Relaxed structures from a DFT study of an As dangling bond (backed by two Ga) near the interface of Al2O3 on As-terminated GaAs(001)

They can include metastable forms and reference structures, such as a clean host or a free molecule. Learned potentials proposed many of the starting structures, and made any amorphous part.

A reaction's end (Al56As56Ga48H5O79, net moment 1 μB), relaxed in r2SCAN:
244
Lattice="11.3358 0 0 0 11.3358 0 -0.0883 -0.3394 31.3893" pbc="T T T"
As 9.624 3.468 0.053
As 3.639 3.53 0.271
As 1.121 6.529 0.275
As 7.538 7.3 0.313
As 0.872 0.396 0.386
H 0.056 5.47 0.511
As 10.321 10.018 0.558
As 4.855 10.146 0.741
As 6.564 0.582 0.928
Ga 8.575 5.274 1.4
Ga 11.161 2.51 1.623
Ga 2.703 5.267 1.696
Ga 5.379 2.672 1.757
Ga 0.034 8.062 1.815
Ga 5.897 8.169 1.877
Ga 2.756 11.011 1.888
Ga 8.576 10.932 2.085
As 7.075 3.962 3.009
As 4.238 6.731 3.053
As 9.84 6.669 3.126
As 1.317 3.84 3.156
As 4.126 1.156 3.287
As 9.94 1.152 3.299
As 1.443 9.475 3.254
As 7.145 9.525 3.454
Ga 5.651 5.316 4.499
Ga 8.414 2.561 4.579
Ga 11.272 5.283 4.56
Ga 2.87 8.06 4.619
Ga 0.006 10.96 4.634
Ga 2.713 2.534 4.683
Ga 8.55 8.031 4.718
Ga 5.607 11.025 4.661
As 7.056 1.102 6.026
As 4.23 3.937 5.999
As 9.859 3.912 6.033
As 1.399 6.668 6.001
As 7.031 6.668 6.048
As 4.219 9.547 6.038
As 1.378 1.042 6.081
As 9.944 9.53 6.056
Ga 5.626 2.506 7.427
Ga 11.272 2.466 7.447
Ga 0.023 8.105 7.441
Ga 5.646 8.139 7.445
Ga 8.486 10.974 7.42
Ga 2.813 5.303 7.455
Ga 8.456 5.288 7.476
Ga 2.811 10.961 7.476
As 7.075 9.556 8.85
As 9.88 1.043 8.872
As 4.24 1.071 8.855
As 1.384 3.87 8.858
As 7.042 3.873 8.881
As 4.224 6.733 8.869
As 9.905 6.714 8.851
As 1.404 9.522 8.875
Ga 2.813 2.468 10.283
Ga 8.463 2.458 10.288
Ga 5.643 5.316 10.276
Ga 11.295 5.281 10.276
Ga 2.814 8.129 10.307
Ga 8.488 8.123 10.266
Ga 11.302 10.929 10.265
Ga 5.678 11.002 10.263
As 1.395 1.006 11.654
As 7.087 1.05 11.735
As 4.232 3.916 11.693
As 9.845 3.899 11.707
As 1.384 6.681 11.698
As 7.098 6.688 11.698
As 9.876 9.528 11.705
As 4.261 9.58 11.662
Ga 11.271 2.414 13.01
Ga 5.691 8.156 13.031
Ga 5.702 2.553 13.101
Ga 2.795 5.286 13.147
Ga 11.255 8.054 13.094
Ga 2.86 10.988 13.094
Ga 8.446 5.279 13.23
Ga 8.498 10.945 13.166
As 1.342 3.761 14.43
As 1.407 9.47 14.403
As 9.911 1.071 14.532
As 4.266 1.163 14.452
As 4.284 6.799 14.47
As 7.041 9.503 14.55
As 9.914 6.677 14.646
As 7.036 3.872 14.701
Ga 5.64 11.046 15.837
Ga 0.199 11.053 15.79
Ga 2.811 2.494 15.949
Ga 2.836 8.168 15.905
Ga 11.209 4.988 15.957
Ga 5.497 5.351 16.021
Ga 8.443 8.108 16.048
Ga 8.556 2.432 16.131
As 1.919 6.061 16.989
As 9.96 9.733 17.073
As 3.698 10.186 17.149
As 1.863 0.627 17.361
As 7.07 0.851 17.444
As 3.694 4.342 17.406
As 7.056 6.688 17.52
H 5.905 1.822 17.624
As 10.137 3.572 17.569
H 6.459 3.572 18.119
H 1.478 6.326 18.411
O 7.181 3.677 18.739
Al 8.508 5.027 18.785
Al 10.046 9.878 19.456
Al 4.253 10.301 19.511
O 9.705 6.096 19.672
Al 6.384 7.429 19.721
O 10.904 8.351 19.938
O 5.062 8.767 20.023
O 8.422 10.201 20.038
O 5.318 0.335 20.094
O 2.232 7.521 20.234
O 2.578 10.346 20.174
Al 7.295 0.179 20.315
O 2.7 1.99 20.272
O 5.12 6.289 20.448
Al 1.196 9.098 20.395
O 0.074 10.677 20.392
Al 1.47 0.595 20.46
O 8.276 1.668 20.514
Al 7.18 3.166 20.546
O 5.344 3.276 20.473
Al 4.404 1.806 20.627
O 0.259 1.982 20.61
O 8.222 4.534 20.618
O 0.368 4.664 20.635
Al 3.939 7.584 20.711
O 2.834 4.714 20.81
Al 1.551 5.942 20.807
O 7.742 7.801 20.773
Al 1.528 3.293 20.946
Al 9.59 7.425 20.874
Al 9.933 4.816 21.029
Al 4.572 4.737 21.164
Al 9.979 1.72 21.3
Al 7.864 9.241 21.888
O 9.603 8.951 22.11
O 7.224 10.932 22.097
O 9.817 3.285 22.157
O 9.857 6.17 22.209
O 1.06 9.081 22.17
O 1.755 0.618 22.313
O 4.348 1.708 22.387
O 3.762 7.737 22.447
Al 10.928 10.147 22.405
O 10.144 0.426 22.487
O 6.972 2.856 22.493
O 1.35 6.392 22.527
O 1.497 3.462 22.898
O 4.838 4.58 22.875
Al 2.071 7.943 23.03
O 4.138 10.252 22.953
Al 3.388 0.392 23.064
O 6.679 8.537 23.173
Al 8.507 3.101 23.326
Al 4.938 8.821 23.278
Al 5.455 2.64 23.409
Al 1.337 1.822 23.585
Al 7.503 0.274 23.729
Al 1.313 5.076 23.713
Al 9.54 5.966 23.904
O 8.621 1.598 24.202
O 11.185 10.35 24.204
O 8.46 4.544 24.317
O 5.995 0.928 24.362
Al 10.026 0.454 24.517
O 2.716 1.135 24.528
O 8.745 7.424 24.465
O 8.639 10.451 24.548
O -0.039 1.816 24.625
Al 4.603 5.073 24.604
O 2.757 5.62 24.61
O 11.099 5.379 24.661
O 2.057 8.52 24.683
Al 6.745 7.678 24.832
O 4.977 3.331 24.941
O 4.927 8.252 24.948
O 6.278 5.954 25.046
Al 9.109 8.93 25.34
Al 0.769 9.55 25.417
Al 7.498 4.886 25.814
Al 3.486 9.002 25.818
Al 5.608 0.364 25.995
O 4.235 10.599 25.967
Al 2.843 0.555 26.212
O 7.567 8.548 26.271
O 10.718 8.769 26.3
Al -0.026 1.995 26.399
Al 2.732 6.027 26.396
O 1.89 10.366 26.435
O 10.285 0.533 26.516
O 4.15 5.033 26.5
Al 10.822 5.122 26.48
O 8.989 5.612 26.596
Al 4.741 3.381 26.716
O 4.459 1.521 26.842
O 1.697 1.887 26.838
O 6.979 0.061 26.94
O 10.614 3.475 26.988
O 6.564 3.831 26.959
O 1.134 5.613 26.976
O 3.165 7.682 26.974
Al 7.706 8.411 27.994
Al 11.108 8.692 28.114
Al 10.32 0.327 28.284
O 3.755 3.154 28.431
Al 8.829 5.659 28.376
O 7.419 6.742 28.487
Al 1.718 2.37 28.581
O 9.399 8.609 28.628
Al 6.936 0.146 28.654
Al 6.817 3.574 28.731
O 10.542 5.528 28.675
O 1.037 7.629 28.69
O 0.181 10.348 28.678
Al 4.441 1.405 28.751
O 11.197 1.777 28.752
Al 2.957 7.713 28.768
O 8.486 4.026 28.883
Al 1.039 5.746 28.906
O 5.137 -0.23 29.008
O 6.236 1.936 28.999
O 8.794 0.019 29.126
O 2.657 0.894 29.073
Al 10.535 3.544 29.067
O 2.907 5.902 29.078
O 1.057 3.906 29.161
O 7.097 9.535 29.237
O 4.842 7.791 29.295
O 5.664 4.862 29.394
O 2.944 9.433 29.381
Al 3.907 4.495 29.629
Al 1.747 10.747 29.551
Al 6.107 6.57 29.738
Al 4.763 9.549 29.739
Al 8.793 9.733 29.965
H 6.855 0.41 30.862

A reaction's end (Al56As56Ga48H5O79, net moment 1 μB), relaxed in r2SCAN:
244
Lattice="11.3358 0 0 0 11.3358 0 -0.0883 -0.3394 31.3893" pbc="T T T"
As 9.622 3.458 0.051
As 3.633 3.524 0.274
As 1.117 6.522 0.281
As 7.531 7.29 0.331
As 0.867 0.395 0.391
H 0.048 5.465 0.507
As 10.323 10.013 0.565
As 4.847 10.142 0.741
As 6.554 0.577 0.931
Ga 8.564 5.261 1.4
Ga 11.151 2.504 1.627
Ga 2.691 5.258 1.699
Ga 5.365 2.663 1.76
Ga 0.024 8.051 1.818
Ga 5.88 8.161 1.878
Ga 2.745 11.003 1.891
Ga 8.562 10.923 2.082
As 7.057 3.954 3.006
As 4.218 6.724 3.048
As 9.822 6.661 3.122
As 1.3 3.833 3.153
As 4.108 1.149 3.287
As 9.92 1.146 3.293
As 1.424 9.468 3.252
As 7.126 9.52 3.449
Ga 5.625 5.307 4.489
Ga 8.389 2.549 4.57
Ga 11.249 5.273 4.553
Ga 2.845 8.047 4.612
Ga 11.312 10.951 4.626
Ga 2.687 2.522 4.678
Ga 8.523 8.021 4.71
Ga 5.585 11.014 4.655
As 7.03 1.091 6.016
As 4.199 3.93 5.988
As 9.829 3.902 6.018
As 1.37 6.658 5.992
As 6.998 6.662 6.034
As 4.189 9.536 6.024
As 9.908 9.527 6.046
As 1.344 1.034 6.067
Ga 5.591 2.492 7.404
Ga 11.235 2.454 7.432
Ga 2.778 5.29 7.447
Ga -0.015 8.099 7.418
Ga 5.607 8.125 7.431
Ga 8.447 10.963 7.422
Ga 8.418 5.277 7.452
Ga 2.773 10.947 7.452
As 4.199 1.056 8.822
As 1.341 3.856 8.842
As 9.859 6.712 8.816
As 1.362 9.513 8.848
As 7.018 9.546 8.84
As 9.845 1.039 8.865
As 7.002 3.862 8.851
As 4.184 6.724 8.859
Ga 11.243 5.281 10.235
Ga 8.435 8.105 10.236
Ga 11.269 10.918 10.247
Ga 2.777 2.445 10.252
Ga 8.413 2.456 10.268
Ga 5.601 5.291 10.251
Ga 2.76 8.121 10.284
Ga 5.604 10.985 10.251
As 1.381 0.982 11.637
As 7.019 1.046 11.692
As 4.184 3.892 11.662
As 9.788 3.923 11.671
As 1.33 6.666 11.66
As 7.05 6.663 11.672
As 9.821 9.516 11.658
As 4.172 9.574 11.662
Ga 11.246 2.433 12.91
Ga 11.196 8.043 13.037
Ga 5.609 8.117 12.975
Ga 5.637 2.529 13.08
Ga 2.744 5.267 13.098
Ga 8.43 10.938 13.098
Ga 8.389 5.279 13.235
Ga 2.788 10.962 13.159
As 9.864 1.107 14.378
As 1.29 3.752 14.376
As 4.211 6.763 14.425
As 1.255 9.44 14.428
As 4.26 1.138 14.492
As 6.954 9.482 14.454
As 9.863 6.71 14.637
As 6.969 3.843 14.69
Ga -0.034 11.043 15.745
Ga 2.761 8.126 15.849
Ga 2.716 2.45 15.902
Ga 11.168 4.998 15.893
Ga 5.66 11.003 15.881
Ga 8.506 2.359 16.031
Ga 5.391 5.286 15.989
Ga 8.395 8.202 15.98
As 1.857 6.028 16.967
As 3.642 10.057 17.081
As 9.396 10.184 17.127
As 1.727 0.513 17.242
As 7.489 0.497 17.397
As 3.607 4.301 17.396
As 10.092 3.528 17.468
As 6.968 6.739 17.461
H 7.104 4.545 17.951
H 3.53 1.377 18.283
H 1.407 6.308 18.385
Al 8.625 5.097 18.627
O 4.301 1.055 18.773
Al 4.335 10.55 19.416
Al 10.024 9.937 19.465
O 9.694 6.103 19.649
Al 6.377 7.501 19.721
O 10.894 8.405 19.878
O 5.072 8.834 19.925
O 2.227 7.566 20.194
O 8.456 10.171 20.224
O 2.617 10.441 20.159
O 8.237 4.311 20.258
O 5.571 0.184 20.439
Al 4.471 1.776 20.443
O 2.673 2.082 20.398
O 5.493 3.295 20.438
O 5.121 6.34 20.424
Al 1.228 9.171 20.353
O 0.082 10.721 20.389
Al 1.494 0.651 20.518
Al 7.323 0.096 20.625
O 0.363 4.702 20.644
Al 3.946 7.676 20.636
O 8.266 1.606 20.653
O 0.238 2.017 20.666
O 2.854 4.762 20.817
Al 1.572 5.981 20.792
O 7.761 7.782 20.782
Al 7.227 3.068 20.87
Al 9.611 7.438 20.853
Al 1.531 3.339 20.993
Al 9.898 4.777 20.956
Al 4.608 4.758 21.132
Al 9.994 1.696 21.368
Al 7.931 9.172 21.98
O 1.097 9.115 22.132
O 9.734 3.3 22.155
O 9.751 6.103 22.159
O 9.676 8.871 22.169
O 4.417 1.715 22.311
O 7.36 10.851 22.347
O 1.767 0.626 22.358
O 3.78 7.791 22.388
Al 10.961 10.134 22.43
O 10.172 0.41 22.549
O 1.348 6.436 22.514
O 7.023 2.914 22.652
O 1.496 3.497 22.924
O 4.869 4.601 22.852
Al 3.439 0.427 23.026
Al 2.102 7.983 23
O 4.138 10.258 23.114
O 6.694 8.465 23.192
Al 4.958 8.814 23.281
Al 5.441 2.598 23.445
Al 8.583 3.075 23.475
Al 1.397 1.85 23.617
Al 1.334 5.12 23.703
Al 7.567 0.231 23.935
Al 9.553 5.964 23.884
O 11.246 10.33 24.22
O 8.688 1.571 24.318
O 6.032 0.955 24.422
O 8.519 4.543 24.397
O 2.804 1.181 24.525
O 8.774 7.406 24.484
Al 10.111 0.42 24.584
Al 4.617 5.079 24.587
O 11.117 5.41 24.645
O 2.779 5.639 24.601
O 0.016 1.818 24.652
O 2.082 8.496 24.676
O 8.728 10.423 24.69
O 4.941 3.337 24.942
Al 6.744 7.66 24.857
O 4.939 8.229 24.953
O 6.303 5.935 25.06
Al 9.146 8.871 25.409
Al 0.807 9.515 25.428
Al 3.51 9.012 25.81
Al 7.527 4.909 25.866
Al 5.614 0.376 26.043
O 4.27 10.595 26.027
Al 2.875 0.559 26.202
O 7.577 8.508 26.301
O 10.764 8.735 26.327
Al 0.018 2.009 26.43
Al 2.742 6.047 26.387
O 1.92 10.37 26.415
O 10.35 0.533 26.538
O 4.156 5.05 26.505
Al 10.84 5.138 26.463
O 9.022 5.643 26.644
Al 4.74 3.398 26.721
O 1.743 1.892 26.849
O 7.013 0.071 26.947
O 4.48 1.536 26.866
O 10.645 3.495 26.984
O 6.569 3.835 26.967
O 1.14 5.638 26.98
O 3.172 7.697 26.977
Al 7.717 8.4 28.026
Al 11.135 8.691 28.14
Al 10.359 0.335 28.302
O 3.757 3.16 28.444
Al 8.861 5.663 28.423
O 7.44 6.734 28.522
Al 1.774 2.386 28.591
O 9.418 8.613 28.637
Al 6.964 0.154 28.664
O 11.233 1.793 28.747
Al 6.828 3.579 28.74
O 10.566 5.522 28.744
O 1.06 7.633 28.715
O 0.21 10.349 28.692
Al 4.462 1.409 28.768
Al 2.978 7.72 28.77
O 8.497 4.025 28.888
Al 1.06 5.754 28.924
O 5.164 -0.227 29.009
O 6.255 1.94 29.012
O 8.824 0.031 29.131
O 2.684 0.898 29.098
Al 10.573 3.555 29.089
O 2.927 5.914 29.096
O 1.094 3.913 29.169
O 4.865 7.799 29.291
O 7.124 9.545 29.252
O 5.671 4.86 29.404
O 2.964 9.44 29.386
Al 3.913 4.5 29.644
Al 1.772 10.754 29.569
Al 4.78 9.555 29.74
Al 6.113 6.567 29.754
Al 8.818 9.747 29.968
H 6.846 0.414 30.867

A reaction's end (Al56As56Ga48H5O79, net moment 1 μB), relaxed in r2SCAN:
244
Lattice="11.3358 0 0 0 11.3358 0 -0.0883 -0.3394 31.3893" pbc="T T T"
As 9.623 3.442 0.065
As 3.645 3.519 0.265
As 1.138 6.518 0.289
As 7.533 7.273 0.32
As 0.874 0.377 0.39
H 0.068 5.459 0.504
As 10.324 9.998 0.552
As 4.856 10.121 0.734
As 6.563 0.559 0.931
Ga 8.569 5.248 1.409
Ga 11.162 2.485 1.635
Ga 2.705 5.241 1.709
Ga 5.377 2.649 1.759
Ga 0.035 8.035 1.827
Ga 5.891 8.14 1.879
Ga 2.758 10.981 1.891
Ga 8.576 10.903 2.086
As 7.075 3.928 3.02
As 9.837 6.64 3.133
As 4.238 6.699 3.068
As 1.32 3.809 3.167
As 4.128 1.125 3.291
As 9.94 1.119 3.306
As 1.441 9.448 3.262
As 7.143 9.494 3.455
Ga 5.651 5.278 4.511
Ga 8.413 2.522 4.59
Ga 11.269 5.251 4.569
Ga 2.863 8.025 4.63
Ga 0.002 10.927 4.646
Ga 2.713 2.494 4.693
Ga 8.542 7.997 4.726
Ga 5.606 10.989 4.67
As 7.06 1.057 6.04
As 4.235 3.889 6.012
As 9.86 3.872 6.043
As 1.393 6.632 6.019
As 4.218 9.507 6.048
As 1.379 1.002 6.092
As 7.031 6.627 6.06
As 9.938 9.493 6.067
Ga 5.631 2.453 7.443
Ga 8.482 10.927 7.446
Ga 11.274 2.425 7.458
Ga 8.455 5.245 7.489
Ga 2.812 5.253 7.46
Ga 0.011 8.072 7.459
Ga 5.639 8.089 7.456
Ga 2.808 10.915 7.489
As 4.245 1.011 8.872
As 9.891 0.997 8.888
As 1.391 3.82 8.871
As 7.049 3.821 8.895
As 4.219 6.676 8.88
As 9.897 6.672 8.869
As 1.4 9.48 8.895
As 7.065 9.498 8.869
Ga 2.825 2.413 10.295
Ga 8.479 2.411 10.305
Ga -0.027 5.248 10.278
Ga 5.637 5.252 10.285
Ga 2.794 8.059 10.317
Ga 8.466 8.064 10.296
Ga -0.022 10.898 10.299
Ga 5.655 10.921 10.293
As 1.432 0.965 11.698
As 7.086 0.986 11.722
As 4.223 3.867 11.717
As 9.877 3.866 11.707
As 1.385 6.621 11.737
As 7.064 6.616 11.729
As 4.23 9.48 11.694
As 9.882 9.469 11.706
Ga 0.021 2.451 13.025
Ga 5.699 2.48 13.084
Ga 5.597 8.013 13.091
Ga 11.249 8.005 13.12
Ga 8.49 10.878 13.144
Ga 2.805 5.233 13.206
Ga 8.471 5.231 13.225
Ga 2.835 10.869 13.151
As 4.326 1.034 14.446
As 9.986 1.027 14.414
As 1.359 9.388 14.5
As 7.011 9.396 14.488
As 1.376 3.772 14.556
As 4.209 6.695 14.638
As 7.074 3.773 14.659
As 9.902 6.632 14.666
Ga 0.097 10.993 15.818
Ga 2.817 2.312 15.908
Ga 5.709 10.93 15.863
Ga 8.646 2.324 15.984
Ga 5.53 5.173 16.046
Ga 8.405 8.067 16.015
Ga 11.284 5.09 16.072
Ga 2.663 8.009 16.081
As 9.503 10.04 17.1
As 3.71 10.116 17.156
As 7.617 0.324 17.325
As 1.839 0.53 17.35
As 4.248 3.603 17.36
As 10.092 3.539 17.514
As 7.029 6.624 17.531
As 1.389 6.447 17.558
H 0.304 7.484 17.784
H 7.466 2.253 18.232
H 6.051 3.035 18.305
O 6.96 2.939 18.725
Al 8.71 5.194 18.659
Al 10.037 9.933 19.453
Al 4.295 10.366 19.497
O 9.791 6.169 19.667
Al 6.404 7.456 19.732
O 10.897 8.431 19.946
O 5.386 0.423 20.049
O 5.125 8.84 20.035
O 2.716 2.051 20.249
O 2.275 7.658 20.214
O 8.441 10.186 20.165
O 2.629 10.436 20.187
O 8.242 4.471 20.303
O 0.101 10.74 20.329
Al 7.303 0.166 20.388
Al 1.498 0.651 20.445
O 5.115 6.355 20.444
Al 1.224 9.184 20.375
O 5.38 3.387 20.527
Al 1.538 6.001 20.52
O 8.298 1.638 20.574
Al 4.43 1.899 20.573
O 0.272 2.021 20.617
Al 7.201 3.127 20.62
O 0.354 4.674 20.597
O 2.835 4.766 20.714
Al 3.961 7.677 20.706
O 7.768 7.796 20.783
Al 1.539 3.35 20.921
Al 9.618 7.471 20.895
Al 9.923 4.818 20.969
Al 4.547 4.821 21.173
Al 10.005 1.728 21.308
Al 7.885 9.249 21.905
O 9.762 3.323 22.113
O 9.767 6.142 22.171
O 9.624 8.935 22.168
O 1.076 9.143 22.152
O 7.208 10.936 22.151
O 1.783 0.665 22.295
O 4.387 1.747 22.344
O 1.349 6.422 22.368
O 3.78 7.783 22.441
Al 10.937 10.152 22.428
O 10.169 0.433 22.489
O 6.998 2.941 22.505
O 1.516 3.498 22.854
O 4.815 4.644 22.878
O 4.19 10.304 22.949
Al 3.418 0.435 23.028
Al 2.066 7.944 22.966
O 6.689 8.542 23.181
Al 4.948 8.853 23.283
Al 5.459 2.682 23.402
Al 8.531 3.12 23.36
Al 1.367 1.865 23.563
Al 1.318 5.141 23.59
Al 7.513 0.281 23.768
Al 9.525 5.986 23.878
O 8.644 1.608 24.2
O 11.199 10.368 24.212
O 8.476 4.56 24.348
O 6.015 0.989 24.365
Al 10.052 0.467 24.525
O 2.751 1.178 24.503
O 8.75 7.434 24.472
O -0.015 1.841 24.599
Al 4.585 5.114 24.601
O 11.109 5.417 24.584
O 2.725 5.677 24.559
O 2.054 8.514 24.638
O 8.658 10.464 24.568
Al 6.738 7.701 24.842
O 4.974 3.371 24.93
O 4.927 8.277 24.95
O 6.282 5.978 25.061
Al 9.117 8.936 25.35
Al 0.783 9.536 25.397
Al 7.506 4.923 25.837
Al 3.474 9.037 25.801
O 4.254 10.628 25.946
Al 5.613 0.404 25.99
Al 2.86 0.573 26.181
Al 2.686 6.069 26.347
O 7.573 8.56 26.279
O 10.731 8.778 26.296
Al -0.006 2.023 26.376
Al 10.83 5.128 26.388
O 1.924 10.361 26.39
O 10.304 0.563 26.498
O 4.097 5.058 26.467
O 9.024 5.639 26.613
Al 4.725 3.416 26.707
O 4.462 1.55 26.833
O 1.71 1.887 26.825
O 6.989 0.094 26.926
O 10.637 3.505 26.94
O 6.55 3.868 26.96
O 1.093 5.663 26.961
O 3.142 7.707 26.954
Al 7.716 8.413 28.001
Al 11.118 8.711 28.11
Al 10.333 0.357 28.267
O 3.754 3.174 28.419
Al 8.856 5.66 28.398
O 7.436 6.742 28.492
Al 6.943 0.164 28.642
Al 1.727 2.383 28.567
O 9.41 8.627 28.622
Al 4.445 1.421 28.744
O 11.202 1.81 28.738
Al 6.813 3.589 28.729
O 1.036 7.646 28.697
O 0.196 10.374 28.656
O 10.542 5.519 28.792
Al 2.96 7.724 28.751
O 8.486 4.023 28.875
Al 1.032 5.763 28.907
O 5.143 -0.219 28.994
O 6.238 1.949 28.994
O 8.807 0.041 29.108
O 2.663 0.909 29.07
Al 10.553 3.572 29.114
O 2.903 5.92 29.075
O 1.081 3.92 29.153
O 7.112 9.552 29.233
O 4.853 7.803 29.271
O 5.655 4.873 29.388
O 2.952 9.446 29.365
Al 1.756 10.76 29.55
Al 3.896 4.508 29.628
Al 6.11 6.576 29.733
Al 4.769 9.559 29.725
Al 8.809 9.761 29.951
H 6.857 0.389 30.865

A reaction's end (Al56As56Ga48H5O79, net moment 1 μB), relaxed in r2SCAN:
244
Lattice="11.3358 0 0 0 11.3358 0 -0.0883 -0.3394 31.3893" pbc="T T T"
As 10.052 3.911 0.203
As 3.612 3.538 0.269
As 1.124 6.522 0.298
As 7.488 7.285 0.343
As 0.85 0.366 0.396
H 0.004 5.347 0.416
As 10.293 9.99 0.567
As 4.817 10.113 0.738
As 6.519 0.544 0.946
Ga 8.471 5.352 1.569
Ga 11.241 2.438 1.736
Ga 2.685 5.248 1.728
Ga 5.32 2.637 1.767
Ga 0.007 8.023 1.842
Ga 5.846 8.149 1.907
Ga 2.73 10.976 1.915
Ga 8.536 10.885 2.099
As 7.029 3.905 3.046
As 4.204 6.707 3.095
As 1.335 3.825 3.23
As 9.826 6.671 3.208
As 4.099 1.121 3.317
As 9.889 1.122 3.315
As 1.413 9.44 3.279
As 7.11 9.493 3.483
Ga 5.62 5.293 4.546
Ga 8.391 2.532 4.639
Ga 11.252 5.25 4.63
Ga 2.836 8.034 4.671
Ga 11.317 10.933 4.666
Ga 5.584 10.994 4.707
Ga 2.714 2.494 4.751
Ga 8.512 8.026 4.789
As 1.353 1.006 6.118
As 7.036 1.064 6.073
As 4.226 3.898 6.052
As 9.836 3.877 6.083
As 1.373 6.642 6.057
As 7.005 6.633 6.091
As 4.193 9.515 6.079
As 9.918 9.52 6.103
Ga 11.256 2.428 7.506
Ga 5.615 2.462 7.496
Ga 2.794 5.261 7.508
Ga 8.43 5.255 7.534
Ga -0.014 8.086 7.503
Ga 5.613 8.097 7.5
Ga 2.783 10.923 7.53
Ga 8.461 10.942 7.499
As 4.22 1.019 8.906
As 9.871 1.009 8.93
As 1.373 3.828 8.906
As 7.029 3.834 8.936
As 4.199 6.686 8.917
As 9.87 6.686 8.901
As 1.378 9.492 8.93
As 7.04 9.507 8.903
Ga 2.806 2.422 10.348
Ga 5.617 5.266 10.338
Ga 11.285 5.258 10.318
Ga 8.44 8.074 10.347
Ga 5.632 10.931 10.341
Ga 8.459 2.424 10.355
Ga 2.774 8.072 10.36
Ga 11.293 10.908 10.351
As 1.408 0.977 11.742
As 9.855 3.883 11.741
As 4.205 9.49 11.733
As 9.858 9.481 11.744
As 7.064 0.999 11.756
As 4.211 3.874 11.757
As 1.362 6.635 11.762
As 7.042 6.63 11.779
Ga -0.016 2.46 13.074
Ga 5.691 2.49 13.145
Ga 5.574 8.034 13.15
Ga 2.779 5.244 13.235
Ga 11.226 8.014 13.161
Ga 2.824 10.888 13.203
Ga 8.47 10.899 13.193
Ga 8.449 5.236 13.284
As 4.306 1.05 14.492
As 9.933 1.064 14.468
As 1.329 9.405 14.529
As 6.989 9.426 14.536
As 1.351 3.787 14.577
As 7.077 3.776 14.719
As 9.884 6.646 14.704
As 4.183 6.693 14.669
Ga 0.058 11.018 15.847
Ga 2.817 2.354 15.936
Ga 5.714 10.976 15.935
Ga 8.646 2.355 16.137
Ga 11.259 5.087 16.118
Ga 5.526 5.17 16.071
Ga 2.641 8.023 16.107
Ga 8.386 8.086 16.059
As 9.45 10.085 17.121
As 3.687 10.121 17.152
As 7.578 0.432 17.435
As 1.815 0.55 17.369
As 3.998 3.845 17.465
As 7.037 6.61 17.519
As 10.167 3.526 17.584
As 1.337 6.486 17.581
H 4.976 2.678 17.669
H 0.244 7.522 17.749
H 6.44 3.466 18.146
O 7.237 3.493 18.686
Al 8.51 4.964 18.747
Al 10.037 9.892 19.443
Al 4.279 10.31 19.484
O 9.7 6.088 19.62
Al 6.406 7.416 19.707
O 10.897 8.379 19.919
O 5.36 0.364 20.028
O 5.117 8.793 20.031
O 2.719 2.003 20.239
O 2.294 7.63 20.215
O 8.445 10.163 20.152
O 2.617 10.396 20.183
Al 7.313 0.166 20.298
Al 1.492 0.611 20.414
O 5.129 6.299 20.429
Al 1.225 9.136 20.368
O 0.089 10.689 20.354
O 8.298 1.644 20.526
Al 7.198 3.136 20.514
O 5.369 3.289 20.461
Al 1.545 5.97 20.472
Al 4.424 1.818 20.574
O 0.277 1.982 20.586
O 8.22 4.518 20.57
O 0.364 4.648 20.573
O 2.835 4.729 20.695
Al 3.977 7.615 20.702
Al 9.594 7.415 20.83
O 7.757 7.78 20.765
Al 1.543 3.316 20.878
Al 9.945 4.806 20.965
Al 4.556 4.745 21.107
Al 10.002 1.716 21.273
Al 7.891 9.252 21.852
O 9.828 3.285 22.127
O 9.85 6.156 22.15
O 9.62 8.92 22.138
O 1.077 9.105 22.145
O 7.194 10.932 22.099
O 1.765 0.624 22.282
O 4.373 1.688 22.342
O 1.373 6.39 22.341
O 3.802 7.736 22.439
Al 10.935 10.131 22.376
O 10.161 0.418 22.468
O 6.98 2.861 22.474
O 1.522 3.463 22.828
O 4.809 4.562 22.829
Al 2.079 7.911 22.939
Al 3.391 0.396 23.025
O 4.126 10.247 23.025
O 6.7 8.536 23.166
Al 8.517 3.098 23.288
Al 4.959 8.822 23.267
Al 5.451 2.655 23.359
Al 1.352 1.838 23.526
Al 1.326 5.106 23.542
Al 7.497 0.278 23.71
Al 9.536 5.967 23.829
O 8.631 1.6 24.175
O 11.179 10.339 24.182
O 8.477 4.541 24.292
Al 10.033 0.45 24.45
O 6 0.937 24.358
O 2.728 1.157 24.497
Al 4.588 5.072 24.546
O 2.739 5.632 24.524
O 8.752 7.4 24.459
O 8.64 10.459 24.539
O -0.021 1.814 24.577
O 11.115 5.382 24.558
O 2.055 8.466 24.627
Al 6.751 7.676 24.81
O 5.003 3.344 24.909
O 4.943 8.252 24.942
O 6.275 5.948 25.019
Al 9.119 8.928 25.299
Al 0.78 9.506 25.352
Al 7.502 4.886 25.77
Al 3.482 9.003 25.768
Al 5.616 0.363 25.976
O 4.242 10.598 25.983
Al 2.847 0.535 26.162
Al -0.004 1.987 26.333
Al 10.834 5.11 26.338
Al 2.697 6.048 26.296
O 7.588 8.533 26.261
O 10.729 8.758 26.27
O 4.094 5.022 26.449
O 1.898 10.334 26.367
O 10.294 0.557 26.507
O 9.013 5.576 26.587
Al 4.737 3.39 26.673
O 4.469 1.531 26.826
O 1.697 1.846 26.834
O 6.981 0.061 26.935
O 10.664 3.483 26.944
O 6.567 3.852 26.944
O 1.1 5.645 26.923
O 3.151 7.678 26.936
Al 7.734 8.398 27.98
Al 11.127 8.708 28.071
Al 10.329 0.352 28.265
O 3.751 3.149 28.423
Al 8.85 5.621 28.362
O 7.46 6.727 28.504
Al 6.942 0.136 28.643
Al 1.745 2.367 28.561
O 9.425 8.625 28.611
Al 4.451 1.4 28.723
Al 6.827 3.565 28.7
O 10.543 5.505 28.739
O 1.035 7.629 28.671
Al 2.96 7.706 28.728
O 0.193 10.365 28.66
O 11.18 1.803 28.785
Al 1.039 5.751 28.843
Al 10.572 3.566 28.941
O 8.521 3.968 28.889
O 5.146 -0.235 29.013
O 6.248 1.933 28.997
O 8.806 0.046 29.13
O 2.665 0.892 29.083
O 1.082 3.914 29.105
O 2.9 5.907 29.079
O 7.128 9.53 29.226
O 4.856 7.788 29.267
O 5.671 4.852 29.377
O 2.943 9.426 29.362
Al 1.752 10.746 29.541
Al 3.903 4.495 29.611
Al 6.113 6.561 29.722
Al 4.755 9.54 29.723
Al 8.821 9.749 29.933
H 6.817 0.366 30.879
